Relaxed crystal structures

K3PtH5 (P4/mbm), relaxed in r2SCAN:
{"group": "P4/mbm", "cell": {"a": 7.35, "c": 5.723}, "sites": [["K", "2a", 0, 0, 0], ["K", "4h", 0.1833, 0.6833, 0.5], ["Pt", "2d", 0, 0.5, 0], ["H", "2b", 0, 0, 0.5], ["H", "8k", 0.3868, 0.8868, 0.201]]}

LuYH3 (Fd-3m), relaxed in r2SCAN:
{"group": "Fd-3m", "origin": 2, "cell": {"a": 10.196}, "sites": [["Lu", "16c", 0, 0, 0], ["Y", "16d", 0.5, 0.5, 0.5], ["H", "48f", 0.3696, 0.125, 0.125]]}

GdYH3 (Fd-3m), relaxed in r2SCAN:
{"group": "Fd-3m", "origin": 2, "cell": {"a": 10.47}, "sites": [["Gd", "16c", 0, 0, 0], ["Y", "16d", 0.5, 0.5, 0.5], ["H", "48f", 0.3771, 0.125, 0.125]]}

LuY3H6 (F-43m), relaxed in r2SCAN:
{"group": "F-43m", "cell": {"a": 10.298}, "sites": [["Lu", "4a", 0, 0, 0], ["Lu", "4b", 0.5, 0.5, 0.5], ["Y", "24g", 0.0008, 0.25, 0.25], ["H", "16e", 0.1235, 0.1235, 0.1235], ["H", "16e", 0.3776, 0.3776, 0.3776], ["H", "16e", 0.6214, 0.6214, 0.6214]]}

YbYH3 (Fd-3m), relaxed in r2SCAN:
{"group": "Fd-3m", "origin": 2, "cell": {"a": 10.408}, "sites": [["Y", "16c", 0, 0, 0], ["Yb", "16d", 0.5, 0.5, 0.5], ["H", "48f", 0.3758, 0.125, 0.125]]}

YCmH3 (Fd-3m), relaxed in r2SCAN:
{"group": "Fd-3m", "origin": 2, "cell": {"a": 10.517}, "sites": [["Cm", "16c", 0, 0, 0], ["Y", "16d", 0.5, 0.5, 0.5], ["H", "48f", 0.3796, 0.125, 0.125]]}

LuY3H4 (Fm-3m), relaxed in r2SCAN:
{"group": "Fm-3m", "cell": {"a": 10.227}, "sites": [["Lu", "4a", 0, 0, 0], ["Lu", "4b", 0.5, 0.5, 0.5], ["Y", "24d", 0, 0.25, 0.25], ["H", "32f", 0.3788, 0.3788, 0.3788]]}

YH (Fm-3m), relaxed in r2SCAN:
{"group": "Fm-3m", "cell": {"a": 10.335}, "sites": [["Y", "4a", 0, 0, 0], ["Y", "4b", 0.5, 0.5, 0.5], ["Y", "24d", 0, 0.25, 0.25], ["H", "32f", 0.376, 0.376, 0.376]]}

Y3ScH4 (Fm-3m), relaxed in r2SCAN:
{"group": "Fm-3m", "cell": {"a": 10.113}, "sites": [["Sc", "4a", 0, 0, 0], ["Sc", "4b", 0.5, 0.5, 0.5], ["Y", "24d", 0, 0.25, 0.25], ["H", "32f", 0.3813, 0.3813, 0.3813]]}
